Relaxed structures from a DFT study of gaseous CoMe(CO)4; name: tetracarbonyl(methyl)cobalt

They can include metastable forms and fragments. An ion may have rearranged or come apart. Learned potentials proposed many of the starting structures.

The neutral form of CoMe(CO)4 (5 C, 1 Co, 3 H and 4 O atoms, singlet), relaxed in ωB97X-D3(BJ):
13
pbc="F F F"
Co -0.172 0.045 0.451
C 0.549 -0.145 -1.446
H 1.557 0.288 -1.52
H 0.604 -1.205 -1.733
H -0.105 0.375 -2.16
C -1.624 -0.79 -0.228
O -2.501 -1.319 -0.726
C 1.275 -0.942 0.898
O 2.206 -1.565 1.105
C 0.043 1.815 0.149
O 0.205 2.911 -0.111
C -0.816 0.213 2.132
O -1.221 0.319 3.189

The cation of CoMe(CO)4 (5 C, 1 Co, 3 H and 4 O atoms, charge +1, doublet), relaxed in ωB97X-D3(BJ):
13
pbc="F F F"
Co 0.027 0.133 0.45
C 0.832 -0.007 -1.381
H 1.829 0.455 -1.297
H 0.936 -1.052 -1.702
H 0.238 0.531 -2.132
C -1.651 -0.764 -0.128
O -2.549 -1.278 -0.563
C 1.05 -1.429 0.78
O 1.654 -2.362 0.935
C -0.418 1.887 -0.119
O -0.681 2.912 -0.495
C -0.487 0.406 2.29
O -0.78 0.568 3.361

The anion of CoMe(CO)4 (5 C, 1 Co, 3 H and 4 O atoms, charge -1, doublet), relaxed in ωB97X-D3(BJ):
13
pbc="F F F"
Co -0.736 0.331 0.313
C 1.757 -0.404 -0.925
H 2.541 -1.157 -1.126
H 1.302 -0.072 -1.873
H 2.203 0.485 -0.45
C -2.059 -0.638 -0.34
O -2.915 -1.315 -0.726
C 0.665 -0.992 0.002
O 0.824 -2.143 0.392
C -1.152 2.024 -0.144
O -1.46 3.109 -0.408
C -0.542 0.394 2.067
O -0.429 0.377 3.219
